Relaxed structures: P4/nmm ZrSiSe(001) on Ama2 Sr2GeSe4(100)

6 cells of ZrSiSe(001) on 2 of Sr2GeSe4(100), with [100] along [001]; the film is strained by +3.0% and −2.5% in the plane and −0.4% along its normal. The learned potential PET-MAD placed the film on the substrate, for up to three pairs of terminations. DFT then relaxed up to 6 Å on each side of the interface, with the rest of the substrate held and the rest of the film rigid, and the same atoms of each slab alone.

The interface (8 Ge, 56 Se, 24 Si, 16 Sr and 24 Zr atoms), relaxed in r2SCAN+rVV10:
128
Lattice="4.2842 6.0814 0 -8.6325 6.0814 0 0 0 50.4" pbc="T T F"
Sr -8.513 6.021 6.545
Se 1.458 6.851 6.784
Se -5.486 6.53 6.861
Se -2.142 7.583 8.339
Se -2.486 4.255 8.564
Ge -4.462 7.771 8.598
Ge -2.149 1.953 8.713
Se -4.857 10.132 8.678
Se 0.225 1.731 8.791
Sr 0.637 4.69 8.847
Sr -5.51 4.27 9.072
Se -5.17 6.9 10.687
Se 1.234 7.047 10.687
Sr -2.142 6.195 11.158
Sr -4.351 12.145 11.237
Se -0.351 3.495 11.863
Se -2.526 9.577 11.863
Sr -2.434 2.212 13.811
Ge -6.107 4.638 13.811
Ge 0.352 4.638 13.811
Se -3.778 5.083 13.811
Se 2.68 5.083 13.811
Se -7.174 6.765 13.811
Se -0.715 6.765 13.811
Sr -4.608 8.293 13.811
Se -0.351 3.495 15.759
Se -2.526 9.577 15.759
Sr 0.001 0.002 16.384
Sr -2.173 6.083 16.384
Se -5.223 6.927 17.01
Se 1.236 6.927 17.01
Se 0.153 1.604 18.958
Ge -2.209 1.893 18.958
Se -2.574 4.235 18.958
Sr -5.73 4.534 18.958
Sr 0.728 4.534 18.958
Se -2.021 7.685 18.958
Ge -4.383 7.974 18.958
Se -4.748 10.316 18.958
Se -5.223 6.927 20.906
Se 1.236 6.927 20.906
Sr -2.163 6.083 21.537
Sr -8.534 6.169 21.623
Se -0.218 3.531 22.084
Se -2.568 9.629 22.053
Sr -4.88 8.398 23.714
Sr -2.282 2.176 23.912
Se -3.886 4.939 24.032
Se -0.62 6.844 24.024
Ge -6.248 4.54 24.127
Ge 0.42 4.692 24.075
Se 2.705 5.173 24.253
Se -7.219 6.651 24.451
Se -2.74 9.235 25.883
Se -0.477 3.569 25.96
Sr -2.278 6.11 26.275
Se 0.314 0.831 28.782
Se -2.582 2.878 28.798
Se 2.467 3.877 28.785
Se -5.413 4.906 28.798
Se -0.431 5.941 28.843
Se -3.309 7.877 28.856
Zr -0.046 3.36 29.885
Zr 2.106 6.413 29.913
Zr -5.825 7.421 29.923
Zr -0.784 8.457 29.942
Zr -3.669 10.476 29.897
Zr -2.948 5.381 29.994
Si -1.123 1.851 32.058
Si 1.379 2.362 32.078
Si -4.006 3.875 32.084
Si -1.48 4.375 32.089
Si 1.019 4.891 32.056
Si 3.531 5.395 32.075
Si -6.886 5.902 32.062
Si -4.38 6.415 32.102
Si -1.86 6.92 32.082
Si 0.65 7.426 32.085
Si -4.739 8.949 32.061
Si -2.234 9.456 32.081
Zr 0.313 0.837 34.237
Zr -2.565 2.864 34.237
Zr 2.455 3.878 34.237
Zr -5.442 4.891 34.237
Zr -0.423 5.905 34.237
Zr -3.3 7.932 34.237
Se -0.055 3.371 35.263
Se -2.933 5.398 35.263
Se 2.087 6.412 35.263
Se -5.81 7.425 35.263
Se -0.791 8.439 35.263
Se -3.668 10.466 35.263
Se 0.312 0.837 37.406
Se -2.566 2.864 37.406
Se 2.454 3.878 37.406
Se -5.443 4.891 37.406
Se -0.424 5.905 37.406
Se -3.301 7.932 37.406
Zr -0.055 3.371 38.432
Zr -2.933 5.398 38.432
Zr 2.087 6.411 38.432
Zr -5.81 7.425 38.432
Zr -0.791 8.438 38.432
Zr -3.668 10.465 38.432
Si -1.126 1.851 40.571
Si 1.383 2.357 40.595
Si -4.003 3.878 40.571
Si -1.494 4.384 40.595
Si 1.016 4.891 40.571
Si 3.525 5.397 40.595
Si -6.881 5.905 40.571
Si -4.371 6.411 40.595
Si -1.861 6.918 40.571
Si 0.648 7.424 40.595
Si -4.739 8.945 40.571
Si -2.229 9.452 40.595
Zr 0.313 0.836 42.727
Zr -2.564 2.863 42.727
Zr 2.455 3.877 42.727
Zr -5.442 4.89 42.727
Zr -0.422 5.904 42.727
Zr -3.3 7.931 42.727
Se -0.055 3.37 43.849
Se -2.933 5.397 43.849
Se 2.087 6.411 43.849
Se -5.81 7.424 43.849
Se -0.791 8.438 43.849
Se -3.668 10.465 43.849

The strained slab of P4/nmm ZrSiSe(001) alone (24 Se, 24 Si and 24 Zr atoms), relaxed in r2SCAN+rVV10:
72
Lattice="4.2842 6.0814 0 -8.6325 6.0814 0 0 0 28.8" pbc="T T F"
Se 0.316 0.843 6.879
Se -2.561 2.87 6.878
Se 2.458 3.884 6.878
Se -5.439 4.897 6.879
Se -0.419 5.911 6.878
Se -3.297 7.938 6.878
Zr -0.051 3.377 7.995
Zr -2.929 5.404 7.995
Zr 2.091 6.417 7.995
Zr -5.806 7.431 7.995
Zr -0.787 8.444 7.995
Zr -3.664 10.472 7.995
Si -1.122 1.856 10.137
Si -3.999 3.883 10.137
Si 1.02 4.897 10.137
Si -6.877 5.91 10.137
Si -1.857 6.924 10.137
Si -4.734 8.951 10.137
Si 1.388 2.363 10.155
Si -1.49 4.39 10.155
Si 3.53 5.404 10.155
Si -4.367 6.417 10.155
Si 0.652 7.431 10.155
Si -2.225 9.458 10.155
Zr 0.318 0.842 12.305
Zr -2.56 2.869 12.305
Zr 2.46 3.883 12.305
Zr -5.437 4.896 12.305
Zr -0.418 5.91 12.305
Zr -3.295 7.937 12.305
Se -0.05 3.376 13.332
Se -2.928 5.403 13.332
Se 2.092 6.417 13.332
Se -5.805 7.43 13.332
Se -0.786 8.444 13.332
Se -3.663 10.471 13.332
Se 0.317 0.843 15.475
Se -2.561 2.87 15.475
Se 2.459 3.883 15.475
Se -5.438 4.897 15.475
Se -0.419 5.91 15.475
Se -3.296 7.938 15.475
Zr -0.051 3.376 16.5
Zr -2.928 5.403 16.5
Zr 2.092 6.417 16.5
Zr -5.805 7.43 16.5
Zr -0.786 8.444 16.5
Zr -3.663 10.471 16.5
Si -1.121 1.856 18.639
Si -3.998 3.883 18.639
Si 1.021 4.897 18.639
Si -6.876 5.91 18.639
Si -1.856 6.924 18.639
Si -4.734 8.951 18.639
Si 1.388 2.362 18.664
Si -1.489 4.389 18.664
Si 3.53 5.403 18.664
Si -4.367 6.416 18.664
Si 0.653 7.43 18.664
Si -2.224 9.457 18.664
Zr 0.318 0.841 20.795
Zr -2.56 2.868 20.795
Zr 2.46 3.882 20.795
Zr -5.437 4.896 20.795
Zr -0.418 5.909 20.795
Zr -3.295 7.936 20.795
Se -0.05 3.375 21.917
Se -2.928 5.402 21.917
Se 2.092 6.416 21.917
Se -5.805 7.43 21.917
Se -0.786 8.443 21.917
Se -3.663 10.47 21.917
